Relaxed point defects in AlLiZn6O8 (Pmn21)

Each is one defect in a periodic cell, named by the atoms that it adds and removes. Nearby atoms may have rearranged, and its site needn't be the most stable one. Unless it was free, the lattice is the bulk crystal's, which may come from another functional.

O in place of one Al atom (Al7Li8O65Zn48, charge -1), loosely relaxed in r2SCAN+rVV10:
128
Lattice="6.3963 0 10.2331 -6.3963 0 10.2331 6.3963 -11.0045 0" pbc="T T T"
O 0.013 -0.89 1.747
O 1.621 -3.605 1.932
O 4.701 -9.272 1.99
O 3.217 -6.432 1.984
Zn 3.22 -4.556 2.524
Zn 1.602 -1.741 2.53
Li 6.409 -10.118 2.552
Zn 4.805 -7.403 2.599
O 3.234 -10.078 4.352
O 6.406 -10.257 4.536
O 1.598 -7.383 4.545
O 0.011 -4.584 4.467
O 3.213 -4.543 4.501
O -1.452 -1.728 4.503
O 1.474 -1.727 4.501
O 4.812 -7.399 4.569
Zn 3.204 -6.407 5.123
Zn 1.596 -3.6 5.095
Zn 4.801 -3.566 5.104
Al 0.013 -0.929 5.115
Li 3.199 -0.896 5.073
Zn 4.83 -9.276 5.165
Zn 7.985 -9.279 5.166
Zn 6.399 -6.412 5.158
O 0.007 -0.954 6.877
O -1.595 -3.679 7
O 1.597 -3.636 7.04
O 3.211 -0.756 7.012
O -3.203 -0.742 6.983
O 1.749 -9.279 7.094
O 4.708 -9.305 7.143
O 8.102 -9.322 7.147
O 0.002 -6.473 7.092
O 6.407 -6.457 7.128
O 3.208 -6.429 7.088
O 4.795 -3.611 7.073
Li 6.399 -10.23 7.718
Al 3.21 -10.123 7.66
Al 9.604 -10.129 7.669
Zn 1.612 -7.406 7.682
Zn 4.793 -7.408 7.689
Zn 7.998 -7.435 7.718
Zn 0.002 -4.572 7.67
Zn 3.185 -4.552 7.688
Zn 6.411 -4.552 7.674
Zn -1.599 -1.781 7.666
Zn 4.784 -1.725 7.655
Zn 1.59 -1.747 7.766
O 3.185 -10.103 9.43
O 9.648 -10.106 9.436
O -1.99 -1.969 9.475
O 0.014 -10.249 9.616
O -3.23 -4.679 9.644
O 0.009 -4.622 9.636
O 3.218 -4.624 9.648
O 6.409 -4.585 9.645
O 1.9 -1.835 9.605
O -4.949 -1.727 9.621
O 4.978 -1.731 9.619
O 7.966 -7.506 9.691
O -1.585 -7.42 9.653
O 1.593 -7.419 9.653
O 4.811 -7.418 9.661
O 6.377 -10.245 9.9
Zn 1.597 -9.284 10.236
Zn 11.231 -9.28 10.241
Zn 3.196 -6.458 10.241
Zn 9.576 -6.511 10.242
Zn 0.004 -6.449 10.249
Zn 6.409 -6.442 10.228
Zn -1.595 -3.63 10.188
Zn 1.578 -3.567 10.178
Zn 4.774 -3.593 10.184
Zn 8.043 -3.592 10.179
Li -3.241 -0.895 10.205
Li 3.298 -0.897 10.205
Al 6.411 -0.909 10.211
Zn 8.094 -9.372 10.317
Zn 4.703 -9.256 10.294
O -0.419 -0.551 10.553
O -0.007 -0.674 12.035
O 1.716 -9.276 12.219
O 0.001 -6.455 12.226
O 6.398 -6.46 12.205
O 3.177 -6.427 12.214
O -1.578 -3.59 12.188
O 1.578 -3.605 12.184
O 4.79 -3.609 12.171
O -3.212 -0.728 12.201
O 3.253 -0.721 12.2
O 8.168 -9.262 12.274
O 4.635 -9.238 12.259
Zn 1.627 -1.711 12.583
Zn 6.408 -4.56 12.736
Zn -1.614 -1.716 12.704
Al 3.179 -10.082 12.819
Al 9.639 -10.081 12.826
Li 6.392 -9.939 12.826
Zn 1.595 -7.407 12.827
Zn 4.779 -7.357 12.826
Zn 8.01 -7.376 12.811
Zn -0.001 -4.568 12.794
Zn 3.18 -4.552 12.75
Zn 4.824 -1.743 12.765
O 3.184 -10.083 14.581
O 1.453 -1.697 14.628
O 3.179 -4.548 14.724
O -1.458 -1.703 14.694
O 6.399 -10.208 14.763
O 1.583 -7.405 14.797
O 4.789 -7.374 14.788
O 0 -4.57 14.767
Zn 4.804 -3.613 15.295
Zn 1.597 -3.547 15.305
Al 0.011 -0.897 15.294
Li 3.2 -0.898 15.27
Zn 4.786 -9.255 15.359
Zn 8.018 -9.261 15.357
Zn 3.177 -6.404 15.367
Zn 6.396 -6.413 15.36
O 0.015 -0.931 17.063
O 4.664 -9.283 17.328
O 3.177 -6.447 17.332
O 1.617 -3.605 17.282
Li 6.407 -10.133 17.857
Zn 4.788 -7.405 17.913
Zn 3.212 -4.563 17.918
Zn 1.641 -1.726 17.891

O in place of one Al atom (Al7Li8O65Zn48, charge -3), relaxed in r2SCAN+rVV10:
128
Lattice="6.3963 0 10.2331 -6.3963 0 10.2331 6.3963 -11.0045 0" pbc="T T T"
O -0.018 -0.912 1.704
O 1.59 -3.634 1.935
O 4.691 -9.269 1.962
O 3.23 -6.392 2.004
Li 6.401 -10.128 2.496
Zn 1.541 -1.776 2.548
Zn 4.806 -7.399 2.563
Zn 3.209 -4.521 2.578
O 3.21 -10.09 4.297
O 6.402 -10.254 4.488
O 1.632 -7.358 4.537
O 4.817 -7.392 4.524
O -0.002 -4.575 4.496
O 3.202 -4.561 4.541
O -1.451 -1.725 4.511
O 1.453 -1.742 4.509
Zn 4.801 -9.268 5.081
Zn 7.991 -9.252 5.082
Zn 1.602 -3.601 5.121
Zn 4.794 -3.546 5.127
Al 0.014 -0.913 5.094
Li 3.197 -0.895 5.067
Zn 3.237 -6.42 5.169
Zn 6.384 -6.434 5.192
O 0.029 -0.914 6.847
O 4.628 -9.301 7.016
O 8.191 -9.258 7.011
O -3.186 -0.761 7.047
O 3.191 -0.735 7.035
O 1.741 -9.268 7.112
O 0.005 -6.45 7.074
O 3.245 -6.454 7.127
O 6.385 -6.513 7.148
O -1.6 -3.596 7.083
O 1.606 -3.61 7.067
O 4.786 -3.648 7.112
Li 6.435 -10.084 7.531
Zn 4.827 -1.707 7.526
Zn -1.551 -1.685 7.643
Al 3.198 -10.113 7.666
Al 9.604 -10.099 7.665
Zn 1.62 -7.396 7.685
Zn 0.015 -4.557 7.664
Zn 3.179 -4.576 7.717
Zn 6.372 -4.618 7.716
Zn 4.82 -7.527 7.834
Zn 7.992 -7.469 7.769
Zn 1.591 -1.696 7.794
O 6.469 -9.655 9.245
O 3.166 -10.122 9.42
O 9.641 -10.059 9.428
O 0.018 -10.242 9.6
O -3.194 -4.554 9.645
O 0.019 -4.579 9.627
O -1.859 -1.875 9.552
O 1.776 -1.776 9.644
O -4.961 -1.739 9.566
O 4.955 -1.726 9.552
O -1.558 -7.369 9.663
O 1.576 -7.395 9.655
O 8.068 -7.326 9.708
O 3.18 -4.595 9.679
O 6.372 -4.62 9.687
O 4.744 -7.445 9.757
Zn 1.621 -9.27 10.214
Zn 7.983 -9.322 10.229
Zn 11.226 -9.258 10.202
Zn 6.369 -6.538 10.225
Zn 4.763 -3.575 10.176
Zn 7.977 -3.599 10.177
Zn 1.587 -3.516 10.234
Li -3.306 -0.874 10.245
Li 3.246 -0.87 10.174
Al 6.391 -0.913 10.162
Zn 4.939 -9.77 10.267
Zn 3.2 -6.453 10.259
Zn 0.027 -6.405 10.258
Zn 9.638 -6.402 10.269
Zn -1.564 -3.655 10.251
O -1.207 -0.961 10.559
O 4.657 -9.352 12.213
O 1.709 -9.26 12.205
O 8.163 -9.253 12.204
O 6.397 -6.491 12.229
O -0.002 -6.421 12.224
O 3.191 -6.436 12.242
O -1.594 -3.595 12.198
O 1.604 -3.636 12.225
O 4.787 -3.614 12.178
O -3.339 -0.753 12.234
O 3.257 -0.744 12.176
Zn -1.555 -1.618 12.522
Zn 4.782 -7.475 12.733
Zn 6.382 -4.604 12.747
Zn 1.665 -1.747 12.733
Al 3.167 -10.106 12.794
Al 9.61 -10.093 12.766
Zn 1.589 -7.394 12.799
Zn 8.033 -7.39 12.791
Zn 3.201 -4.576 12.799
Zn -0.008 -4.534 12.843
Zn 4.809 -1.75 12.768
Li 6.428 -10.004 12.887
O 0.078 -0.801 13.038
O 3.185 -10.069 14.553
O 4.787 -7.378 14.733
O 1.569 -7.373 14.763
O -0.01 -4.592 14.805
O 3.207 -4.565 14.778
O 1.619 -1.772 14.846
O -1.583 -1.737 14.789
O 6.406 -10.08 14.897
Al 0.012 -0.895 14.965
Zn 6.392 -6.442 15.323
Zn 4.802 -3.597 15.345
Li 3.216 -0.89 15.322
Zn 4.76 -9.246 15.381
Zn 8.047 -9.237 15.376
Zn 3.19 -6.443 15.36
Zn 1.594 -3.602 15.387
O 0.004 -0.93 16.909
O 3.188 -6.442 17.327
O 4.678 -9.261 17.353
O 1.587 -3.66 17.364
Li 6.404 -10.165 17.734
Zn 1.552 -1.718 17.769
Zn 4.795 -7.396 17.926
Zn 3.207 -4.58 17.913

O in place of one Al atom (Al7Li8O65Zn48, charge -2, atomic moments summing to 0.9 μB), loosely relaxed in r2SCAN+rVV10:
128
Lattice="6.3963 0 10.2331 -6.3963 0 10.2331 6.3963 -11.0045 0" pbc="T T T"
O 0.006 -0.905 1.703
O 1.601 -3.616 1.925
O 4.689 -9.269 1.969
O 3.214 -6.404 1.975
Li 6.399 -10.122 2.511
Zn 1.579 -1.753 2.53
Zn 4.793 -7.399 2.566
Zn 3.204 -4.539 2.555
O 3.218 -10.08 4.313
O 6.402 -10.249 4.503
O 1.621 -7.356 4.53
O 4.809 -7.39 4.534
O 0.003 -4.57 4.494
O 3.203 -4.552 4.517
O -1.445 -1.726 4.517
O 1.467 -1.728 4.491
Zn 4.809 -9.266 5.107
Zn 7.989 -9.263 5.118
Zn 3.22 -6.406 5.142
Zn 1.606 -3.589 5.105
Zn 4.791 -3.555 5.127
Al 0.023 -0.913 5.093
Li 3.193 -0.889 5.079
Zn 6.386 -6.426 5.162
O 0.032 -0.924 6.851
O 1.6 -3.609 7.049
O 3.184 -0.73 7.028
O 1.75 -9.262 7.107
O 4.663 -9.285 7.064
O 8.131 -9.275 7.074
O 6.388 -6.481 7.128
O -0.003 -6.45 7.084
O 3.21 -6.427 7.104
O -1.601 -3.603 7.09
O 4.779 -3.631 7.103
O -3.177 -0.747 7.07
Zn 4.821 -1.693 7.534
Li 6.41 -10.14 7.623
Zn -1.56 -1.703 7.601
Al 3.206 -10.093 7.674
Al 9.586 -10.103 7.676
Zn 1.606 -7.394 7.687
Zn 4.785 -7.44 7.735
Zn 7.993 -7.435 7.727
Zn 0.025 -4.56 7.663
Zn 3.171 -4.551 7.715
Zn 6.373 -4.584 7.694
Zn 1.598 -1.711 7.792
O 3.172 -10.087 9.433
O 9.623 -10.076 9.438
O 6.399 -10.087 9.467
O 4.978 -1.727 9.55
O 0.007 -10.238 9.591
O -3.209 -4.582 9.648
O 0.029 -4.602 9.627
O -1.794 -1.872 9.572
O 1.828 -1.824 9.632
O -4.931 -1.716 9.56
O 4.787 -7.453 9.692
O -1.581 -7.38 9.665
O 1.586 -7.398 9.657
O 7.997 -7.435 9.687
O 3.212 -4.628 9.672
O 6.384 -4.604 9.667
Zn 7.958 -9.399 10.241
Zn 1.59 -9.269 10.22
Zn 11.209 -9.269 10.213
Zn 6.382 -6.48 10.231
Zn 9.578 -6.459 10.24
Zn -1.563 -3.716 10.244
Zn 1.606 -3.554 10.235
Zn 4.763 -3.566 10.177
Zn 7.982 -3.577 10.172
Li 3.263 -0.886 10.185
Al 6.407 -0.908 10.161
Li -3.288 -0.838 10.212
Zn 4.837 -9.422 10.259
Zn 3.213 -6.473 10.26
Zn 0.015 -6.433 10.262
O -1.084 -0.999 10.482
O 1.712 -9.269 12.205
O 4.651 -9.292 12.227
O 8.158 -9.263 12.21
O 6.397 -6.472 12.217
O -0.004 -6.432 12.23
O 3.194 -6.44 12.233
O -1.596 -3.591 12.184
O 1.607 -3.642 12.222
O 4.793 -3.608 12.175
O -3.265 -0.746 12.194
O 3.265 -0.744 12.187
Zn -1.574 -1.662 12.644
Zn 6.394 -4.581 12.749
Zn 1.674 -1.753 12.725
Al 3.179 -10.094 12.793
Al 9.613 -10.093 12.78
Zn 1.592 -7.4 12.809
Zn 4.79 -7.426 12.797
Zn 8.021 -7.399 12.789
Zn 3.208 -4.574 12.794
Zn -0.005 -4.541 12.833
Zn 4.828 -1.742 12.77
Li 6.416 -10.01 12.86
O 0.068 -0.815 13.005
O 3.179 -10.072 14.555
O 1.576 -7.386 14.777
O 4.788 -7.368 14.771
O -0.009 -4.581 14.794
O 3.209 -4.562 14.774
O 1.618 -1.758 14.835
O -1.583 -1.74 14.769
O 6.4 -10.082 14.875
Al 0.016 -0.89 14.967
Zn 6.4 -6.428 15.339
Zn 4.807 -3.599 15.343
Li 3.222 -0.881 15.32
Zn 4.759 -9.248 15.384
Zn 8.039 -9.234 15.369
Zn 3.184 -6.43 15.368
Zn 1.598 -3.593 15.37
O -0.006 -0.92 16.897
O 3.185 -6.434 17.337
O 4.649 -9.257 17.352
O 1.593 -3.639 17.352
Li 6.393 -10.154 17.734
Zn 1.543 -1.701 17.758
Zn 4.794 -7.397 17.927
Zn 3.198 -4.57 17.911

Li in place of one O atom (Al8Li9O63Zn48, charge +3), loosely relaxed in r2SCAN+rVV10:
128
Lattice="6.3963 0 10.2331 -6.3963 0 10.2331 6.3963 -11.0045 0" pbc="T T T"
O 0.001 -0.88 1.837
O 3.253 -6.426 1.912
O 4.603 -9.304 1.995
O 1.621 -3.573 2.021
Zn 3.209 -4.595 2.518
Li 6.397 -10.108 2.618
Zn 4.81 -7.437 2.562
Zn 1.547 -1.71 2.664
O 4.791 -7.416 4.529
O 0 -4.634 4.465
O 3.224 -4.584 4.485
O 6.397 -10.279 4.707
O -1.454 -1.729 4.68
O 1.453 -1.727 4.683
Zn 1.593 -3.678 5.049
Zn 4.757 -9.279 5.111
Zn 8.038 -9.278 5.112
Zn 3.149 -6.48 5.064
Zn 6.396 -6.461 5.117
Li 3.218 -0.885 5.128
Zn 4.811 -3.668 5.176
Al -0.002 -0.923 5.328
O -0.001 -6.506 7.026
O 3.167 -6.467 7.029
O -1.612 -3.731 7.02
O 1.612 -3.728 7.021
O 1.705 -9.299 7.143
O 4.632 -9.294 7.107
O 8.161 -9.294 7.108
O 6.393 -6.463 7.094
O 4.792 -3.619 7.122
O -3.283 -0.751 7.058
O 3.283 -0.751 7.06
O 0 -0.919 7.217
Li 6.397 -9.883 7.475
Zn -1.883 -1.931 7.523
Zn 1.883 -1.93 7.528
Zn 4.767 -7.396 7.639
Zn 8.02 -7.395 7.638
Zn 0.001 -4.65 7.64
Al 3.171 -10.11 7.7
Al 9.624 -10.109 7.7
Zn 1.583 -7.421 7.685
Zn 3.225 -4.644 7.674
Zn 6.394 -4.592 7.72
Zn 4.858 -1.752 7.731
Al -0.001 -0.92 9.136
O 3.187 -10.138 9.462
O 9.609 -10.137 9.463
O -1.5 -1.74 9.496
O 1.497 -1.74 9.503
O -1.588 -7.414 9.643
O 1.588 -7.415 9.644
O 4.786 -7.374 9.623
O 8.003 -7.375 9.623
O -0.001 -4.601 9.602
O -3.2 -4.524 9.64
O 3.199 -4.525 9.641
O 0.001 -10.251 9.684
O 6.397 -10.275 9.743
O 6.396 -4.554 9.688
O -4.931 -1.709 9.696
O 4.931 -1.71 9.696
Zn 4.728 -9.224 10.152
Zn 8.066 -9.225 10.151
Zn 0 -6.448 10.234
Zn 3.162 -6.407 10.178
Zn 6.394 -6.426 10.19
Zn 9.628 -6.407 10.175
Zn -1.567 -3.588 10.169
Zn 1.565 -3.59 10.17
Li -3.189 -0.917 10.213
Li 3.19 -0.917 10.212
Zn 1.591 -9.279 10.254
Zn 11.204 -9.278 10.253
Zn 4.793 -3.579 10.267
Zn 7.999 -3.579 10.267
Al 6.396 -0.901 10.292
Li 6.397 -10.373 11.692
O 3.141 -6.427 12.147
O -1.564 -3.611 12.145
O 1.562 -3.611 12.147
O 1.796 -9.303 12.228
O 4.799 -9.345 12.198
O 7.993 -9.344 12.198
O -0.002 -6.479 12.201
O 6.395 -6.494 12.173
O -3.182 -0.781 12.222
O 3.182 -0.778 12.221
O 4.772 -3.572 12.255
Zn 4.717 -7.349 12.688
Zn 8.073 -7.347 12.686
Zn 6.395 -4.59 12.733
Al 3.269 -10.103 12.799
Al 9.524 -10.101 12.798
Zn 1.584 -7.436 12.796
Zn -0.001 -4.621 12.794
Zn 3.184 -4.596 12.752
Zn 4.849 -1.709 12.894
Zn -1.907 -1.956 12.958
Zn 1.91 -1.956 12.958
Li 6.401 -9.001 13.482
O 3.226 -10.132 14.561
O 9.569 -10.132 14.559
O 4.839 -7.499 14.657
O 7.95 -7.501 14.654
O -0.002 -4.6 14.749
O 3.17 -4.582 14.719
O 6.397 -10.252 14.806
O 1.604 -7.416 14.762
O -1.458 -1.76 14.785
O 1.459 -1.761 14.786
Zn 3.245 -6.478 15.298
Zn 6.396 -6.481 15.304
Zn 4.803 -3.679 15.281
Zn 4.756 -9.313 15.447
Zn 8.04 -9.315 15.447
Zn 1.582 -3.669 15.41
Al 0.001 -0.918 15.366
Li 3.181 -0.885 15.359
O 0 -0.913 17.122
O 3.226 -6.468 17.263
O 4.693 -9.299 17.376
O 1.602 -3.62 17.357
Li 6.397 -10.13 17.937
Zn 4.811 -7.421 17.917
Zn 3.171 -4.643 17.907
Zn 1.54 -1.752 17.964

Zn in place of one O atom (Al8Li8O63Zn49, charge +4), loosely relaxed in r2SCAN+rVV10:
128
Lattice="6.3963 0 10.2331 -6.3963 0 10.2331 6.3963 -11.0045 0" pbc="T T T"
O 0 -0.908 1.808
O 3.283 -6.438 1.908
O 4.661 -9.309 1.979
O 1.611 -3.623 1.992
Zn 3.217 -4.603 2.506
Li 6.397 -10.139 2.603
Zn 4.838 -7.445 2.56
Zn 1.517 -1.772 2.648
O 3.21 -10.146 4.307
O -0.001 -4.588 4.435
O 4.792 -7.417 4.525
O 3.231 -4.572 4.474
O 6.396 -10.289 4.704
O -1.452 -1.729 4.659
O 1.45 -1.728 4.661
Zn 1.608 -3.66 5.041
Zn 4.788 -9.269 5.126
Zn 8.006 -9.269 5.125
Zn 3.178 -6.453 5.07
Zn 6.397 -6.451 5.122
Li 3.198 -0.903 5.109
Zn 4.82 -3.647 5.158
Al -0.002 -0.935 5.326
O 3.179 -6.471 7.03
O -1.616 -3.737 7.009
O 1.617 -3.734 7.009
O -3.286 -0.754 7.031
O 3.285 -0.755 7.032
O 1.701 -9.304 7.119
O 4.628 -9.296 7.112
O 8.165 -9.297 7.111
O 0.001 -6.493 7.085
O 6.396 -6.475 7.097
O 4.804 -3.61 7.101
O 0 -0.937 7.21
Li 6.397 -9.91 7.475
Zn -1.885 -1.933 7.523
Zn 1.884 -1.932 7.526
Al 3.168 -10.123 7.694
Al 9.625 -10.123 7.694
Zn 1.601 -7.42 7.692
Zn 4.774 -7.4 7.664
Zn 8.019 -7.4 7.663
Zn 0.001 -4.612 7.672
Zn 3.236 -4.637 7.663
Zn 6.396 -4.599 7.715
Zn 4.875 -1.738 7.692
Al -0.003 -0.941 9.156
O 3.171 -10.154 9.453
O 9.62 -10.154 9.454
O -1.509 -1.756 9.491
O 1.505 -1.755 9.495
O -1.583 -7.429 9.64
O 1.585 -7.428 9.641
O 0.001 -4.602 9.618
O -3.203 -4.549 9.625
O 3.203 -4.547 9.627
O 0.001 -10.272 9.653
O 6.396 -10.282 9.704
O 4.786 -7.41 9.653
O 8.007 -7.41 9.653
O 6.397 -4.6 9.686
O -4.938 -1.733 9.656
O 4.937 -1.733 9.656
Zn 4.757 -9.287 10.105
Zn 8.034 -9.287 10.107
Zn 1.577 -9.289 10.233
Zn 11.215 -9.29 10.233
Zn 0.001 -6.452 10.225
Zn 6.396 -6.462 10.207
Zn 3.16 -6.423 10.167
Zn 9.634 -6.424 10.165
Zn -1.579 -3.602 10.158
Zn 1.579 -3.602 10.16
Zn 4.799 -3.597 10.238
Zn 7.996 -3.597 10.236
Li -3.205 -0.94 10.189
Li 3.203 -0.941 10.187
Al 6.396 -0.922 10.264
O 3.112 -6.439 12.143
O -1.566 -3.622 12.131
O 1.565 -3.622 12.133
O 4.694 -9.373 12.181
O 8.096 -9.371 12.185
O 1.735 -9.309 12.213
O 6.396 -6.594 12.22
O -0.002 -6.469 12.19
O 4.783 -3.621 12.226
O -3.232 -0.814 12.2
O 3.228 -0.812 12.201
Zn 6.394 -10.143 12.575
Zn 4.663 -7.355 12.673
Zn 8.129 -7.351 12.672
Zn 3.178 -4.604 12.741
Zn 6.394 -4.644 12.703
Al 3.16 -10.152 12.782
Al 9.632 -10.151 12.783
Zn 1.555 -7.445 12.793
Zn -0.001 -4.619 12.784
Zn -1.919 -1.962 12.906
Zn 1.915 -1.961 12.905
Zn 4.878 -1.769 12.88
Li 6.4 -8.299 14.099
O 3.186 -10.147 14.539
O 6.396 -10.212 14.601
O 4.862 -7.472 14.687
O 7.931 -7.471 14.687
O -0.001 -4.592 14.74
O 3.164 -4.571 14.708
O -1.457 -1.728 14.728
O 1.458 -1.727 14.73
O 1.605 -7.417 14.758
Zn 3.219 -6.453 15.304
Zn 4.788 -3.66 15.274
Al 0 -0.899 15.302
Li 3.198 -0.902 15.341
Zn 4.641 -9.309 15.449
Zn 6.396 -6.333 15.417
Zn 1.574 -3.647 15.39
Zn 8.151 -9.309 15.452
O 0 -0.855 17.05
O 3.218 -6.472 17.263
O 1.591 -3.61 17.334
O 4.694 -9.303 17.351
Li 6.396 -10.118 17.931
Zn 4.798 -7.421 17.924
Zn 3.159 -4.637 17.894
Zn 1.522 -1.739 17.925

Zn in place of one O atom (Al8Li8O63Zn49, charge +3, atomic moments summing to 0.6 μB), relaxed in r2SCAN+rVV10:
128
Lattice="6.3963 0 10.2331 -6.3963 0 10.2331 6.3963 -11.0045 0" pbc="T T T"
O 0 -0.919 1.83
O 3.276 -6.401 1.918
O 4.621 -9.303 1.986
O 1.612 -3.61 1.99
Zn 3.241 -4.542 2.515
Li 6.398 -10.14 2.598
Zn 4.821 -7.435 2.561
Zn 1.579 -1.75 2.637
O 3.196 -10.141 4.319
O -0.001 -4.617 4.449
O 4.79 -7.42 4.526
O 3.222 -4.596 4.482
O 6.397 -10.291 4.687
O -1.456 -1.739 4.658
O 1.456 -1.738 4.657
Zn 1.602 -3.671 5.035
Zn 4.781 -9.279 5.117
Zn 8.014 -9.281 5.116
Zn 3.156 -6.48 5.063
Zn 6.395 -6.454 5.122
Zn 4.807 -3.635 5.124
Li 3.215 -0.919 5.086
Al -0.001 -0.941 5.3
O 3.174 -6.48 7.029
O -1.614 -3.742 7.007
O 1.612 -3.74 7.008
O -3.28 -0.756 7.039
O 3.282 -0.757 7.04
O 1.706 -9.309 7.141
O 4.628 -9.295 7.1
O 8.166 -9.297 7.099
O -0.001 -6.504 7.067
O 6.396 -6.482 7.101
O 4.796 -3.615 7.085
O 0.001 -0.948 7.182
Li 6.397 -9.909 7.508
Zn -1.867 -1.932 7.507
Zn 1.87 -1.931 7.51
Al 3.18 -10.123 7.703
Al 9.614 -10.124 7.704
Zn 1.595 -7.425 7.697
Zn 4.772 -7.408 7.669
Zn 8.02 -7.411 7.669
Zn -0.001 -4.628 7.664
Zn 3.233 -4.642 7.654
Zn 6.396 -4.594 7.686
Zn 4.86 -1.752 7.707
Al 0 -0.929 9.143
O 3.197 -10.143 9.466
O 9.597 -10.144 9.467
O -1.503 -1.749 9.483
O 1.502 -1.749 9.487
O 6.397 -10.242 9.572
O -1.587 -7.423 9.649
O 1.586 -7.423 9.65
O 0.001 -4.598 9.616
O -3.196 -4.538 9.62
O 3.197 -4.537 9.622
O 0.001 -10.264 9.686
O 4.78 -7.409 9.66
O 8.01 -7.409 9.659
O 6.397 -4.587 9.661
O -4.934 -1.725 9.674
O 4.934 -1.726 9.673
Zn 1.597 -9.289 10.241
Zn 4.788 -9.289 10.165
Zn 8.006 -9.289 10.165
Zn 11.198 -9.289 10.242
Zn 0 -6.448 10.232
Zn 3.161 -6.411 10.177
Zn 6.395 -6.449 10.194
Zn 9.628 -6.412 10.176
Zn -1.575 -3.59 10.175
Zn 1.575 -3.591 10.178
Zn 4.798 -3.598 10.242
Zn 7.996 -3.598 10.241
Li -3.188 -0.935 10.208
Li 3.188 -0.935 10.209
Al 6.396 -0.92 10.286
O -1.554 -3.569 12.146
O 1.552 -3.569 12.149
O 4.774 -9.371 12.225
O 8.019 -9.37 12.226
O 1.778 -9.302 12.218
O 6.394 -6.552 12.198
O -0.003 -6.469 12.197
O 3.115 -6.401 12.153
O 4.784 -3.61 12.225
O -3.173 -0.806 12.219
O 3.173 -0.806 12.219
Zn 6.396 -10.523 12.574
Zn 4.671 -7.342 12.654
Zn 8.117 -7.342 12.654
Zn 6.396 -4.62 12.716
Zn 3.153 -4.543 12.75
Al 3.216 -10.14 12.793
Al 9.578 -10.14 12.793
Zn 1.569 -7.435 12.795
Zn -0.001 -4.606 12.78
Zn -1.611 -1.783 12.811
Zn 1.612 -1.782 12.812
Zn 4.818 -1.751 12.871
Li 6.396 -8.445 13.922
O 3.204 -10.142 14.552
O 6.398 -10.224 14.688
O 4.872 -7.504 14.659
O 7.916 -7.504 14.66
O -0.002 -4.6 14.74
O 3.171 -4.595 14.716
O 1.603 -7.422 14.759
O -1.452 -1.735 14.751
O 1.454 -1.734 14.753
Zn 3.237 -6.479 15.296
Zn 4.792 -3.672 15.268
Al 0.001 -0.911 15.349
Li 3.182 -0.918 15.319
Zn 6.394 -6.401 15.376
Zn 1.584 -3.636 15.357
Zn 4.686 -9.327 15.461
Zn 8.111 -9.326 15.462
O 0.001 -0.873 17.1
O 3.219 -6.482 17.261
O 1.597 -3.614 17.318
O 4.692 -9.308 17.373
Zn 4.8 -7.424 17.929
Zn 3.16 -4.643 17.884
Zn 1.537 -1.752 17.941
Li 6.397 -10.127 17.953
